Relaxed structures: AgAl with Sb on 3 of 10 Al sites

The cell and atoms relaxed within their starting symmetry. The learned potential PET-MAD chose the sites of any additives.

The crystal (Ag10Al7Sb3), relaxed in r2SCAN:
20
Lattice="5.3065 0.0125 0.034 2.6704 7.9236 0.0441 1.8361 3.2107 8.8582" pbc="T T T"
Al 0.886 1.817 1.22
Al 3.509 3.274 1.152
Al 3.721 6.055 1.151
Al 6.189 4.567 1.263
Sb 6.369 8.315 1.309
Ag 5.424 6.253 3.243
Ag 2.659 4.798 3.265
Ag 2.974 7.816 3.263
Ag 2.505 1.831 3.406
Ag 5.17 3.173 3.356
Ag 4.663 7.794 5.545
Ag 7.077 9.403 5.545
Ag 1.61 3.351 5.58
Ag 4.474 4.876 5.579
Ag 7.234 6.401 5.59
Al 6.209 5.047 7.701
Sb 3.383 3.393 7.813
Al 3.599 6.321 7.762
Al 6.291 7.782 7.759
Sb 8.876 9.189 7.827
